Relaxed surfaces of Sr2AlTaO6 (Fm-3m)

Miller indices refer to the conventional cell with roughly a = 7.8 Å. A slab's termination, or an adsorbate's site, needn't be the most stable one. Unless it was free, the lattice is the bulk crystal's, which may come from another functional.

A (210) slab with H added as an adsorbate (5 Al, 1 H, 30 O, 10 Sr and 5 Ta atoms, net moment 1 μB), relaxed in r2SCAN with the first 32 atoms held:
51
Lattice="7.787 0 0 -3.8935 8.7061 0 0 0 24.1361" pbc="T T F"
O 0.212 1.956 6.302
Sr 1.84 6.301 6.707
O 2.191 3.718 7.041
O 5.693 3.314 7.324
Ta -0.095 3.379 7.388
O 3.703 7.8 7.369
O 0.203 7.999 7.468
Sr 1.978 0.59 7.641
Al 3.869 3.592 7.672
O 0.033 5.258 7.946
Sr 5.826 0.777 8.239
O 3.966 5.136 8.463
O 3.701 2.319 8.885
Al -0.008 7.007 9.029
O 0.143 2.615 9.055
Ta 3.959 7.014 9.082
O -1.895 7.122 9.068
O 1.933 6.847 9.182
O 7.723 0.072 9.984
Sr -1.948 4.405 10.042
Sr 1.892 4.432 10.003
O 0.088 8.598 10.183
O 5.872 1.86 10.646
O -0.112 5.96 10.651
Al 0 1.741 10.818
Ta 3.894 1.741 10.818
O 1.915 1.623 10.99
O 4.006 6.229 10.985
O 3.806 3.591 11.454
Sr -1.946 7.784 11.594
Sr 2.001 7.756 11.633
O 0.064 3.411 11.652
O 1.95 5.344 12.43
O -0.188 0.833 12.601
O -1.987 5.134 12.562
Ta -0.042 5.199 12.568
Al 3.898 5.248 12.596
O 4.107 1.115 12.811
O -0.05 7.095 13.205
Sr 1.986 2.766 13.341
O 3.768 7.016 13.526
Sr 5.806 2.919 13.847
O 3.704 4.252 14.136
Al -0.138 8.603 14.068
Ta 0.219 0.069 14.336
O 0.216 4.371 14.256
O 2.098 0.308 14.523
Sr 2.143 5.917 15.032
O 7.051 1.301 15.292
O 1.019 8.349 15.336
H 5.586 0.29 15.619

A (210) slab with H added as an adsorbate (5 Al, 1 H, 30 O, 10 Sr and 5 Ta atoms, net moment 1 μB), relaxed in r2SCAN with the first 32 atoms held:
51
Lattice="7.787 0 0 -3.8935 8.7061 0 0 0 24.1361" pbc="T T F"
O 0.212 1.956 6.302
Sr 1.84 6.301 6.707
O 2.191 3.718 7.041
O 5.693 3.314 7.324
Ta -0.095 3.379 7.388
O 3.703 7.8 7.369
O 0.203 7.999 7.468
Sr 1.978 0.59 7.641
Al 3.869 3.592 7.672
O 0.033 5.258 7.946
Sr 5.826 0.777 8.239
O 3.966 5.136 8.463
O 3.701 2.319 8.885
Al -0.008 7.007 9.029
O 0.143 2.615 9.055
Ta 3.959 7.014 9.082
O -1.895 7.122 9.068
O 1.933 6.847 9.182
O 7.723 0.072 9.984
Sr -1.948 4.405 10.042
Sr 1.892 4.432 10.003
O 0.088 8.598 10.183
O 5.872 1.86 10.646
O -0.112 5.96 10.651
Al 0 1.741 10.818
Ta 3.894 1.741 10.818
O 1.915 1.623 10.99
O 4.006 6.229 10.985
O 3.806 3.591 11.454
Sr -1.946 7.784 11.594
Sr 2.001 7.756 11.633
O 0.064 3.411 11.652
O 1.991 5.342 12.396
O -0.204 0.786 12.591
Ta 0.114 5.165 12.571
Al 3.833 5.165 12.587
O 4.044 1.129 12.733
O -2.008 5.097 12.773
O -0.076 7.027 13.135
Sr 1.949 2.608 13.533
O 3.949 6.867 13.54
H -2.114 5.598 13.604
Sr 5.885 2.61 13.888
Al 0.04 8.557 13.973
O 3.675 4.174 14.139
O 0.285 4.459 14.282
Ta 0.218 0.028 14.367
O 2.182 0.08 14.405
O 1.679 8.515 14.582
Sr 2.271 5.985 15.074
O -0.03 1.64 15.187

A (210) slab (5 Al, 30 O, 10 Sr and 5 Ta atoms), relaxed in r2SCAN with the first 32 atoms held:
50
Lattice="7.787 0 0 -3.8935 8.7061 0 0 0 24.1361" pbc="T T F"
O 0.212 1.956 6.302
Sr 1.84 6.301 6.707
O 2.191 3.718 7.041
O 5.693 3.314 7.324
Ta -0.095 3.379 7.388
O 3.703 7.8 7.369
O 0.203 7.999 7.468
Sr 1.978 0.59 7.641
Al 3.869 3.592 7.672
O 0.033 5.258 7.946
Sr 5.826 0.777 8.239
O 3.966 5.136 8.463
O 3.701 2.319 8.885
Al -0.008 7.007 9.029
O 0.143 2.615 9.055
Ta 3.959 7.014 9.082
O -1.895 7.122 9.068
O 1.933 6.847 9.182
O 7.723 0.072 9.984
Sr -1.948 4.405 10.042
Sr 1.892 4.432 10.003
O 0.088 8.598 10.183
O 5.872 1.86 10.646
O -0.112 5.96 10.651
Al 0 1.741 10.818
Ta 3.894 1.741 10.818
O 1.915 1.623 10.99
O 4.006 6.229 10.985
O 3.806 3.591 11.454
Sr -1.946 7.784 11.594
Sr 2.001 7.756 11.633
O 0.064 3.411 11.652
O 1.961 5.341 12.453
O -0.143 0.868 12.581
O -1.999 5.066 12.568
Ta -0.066 5.174 12.555
Al 3.901 5.18 12.607
O 4.085 1.164 12.75
O -0.073 7.052 13.172
Sr 1.961 2.705 13.398
O 3.86 6.931 13.691
Sr 5.809 2.892 13.994
Al 0.024 8.596 13.964
Ta 0.095 0.103 14.248
O 3.691 4.189 14.168
O 2.094 0.168 14.311
O 0.19 4.389 14.267
O 1.702 8.471 14.596
Sr 2.055 5.887 14.93
O -0.211 1.526 15.335
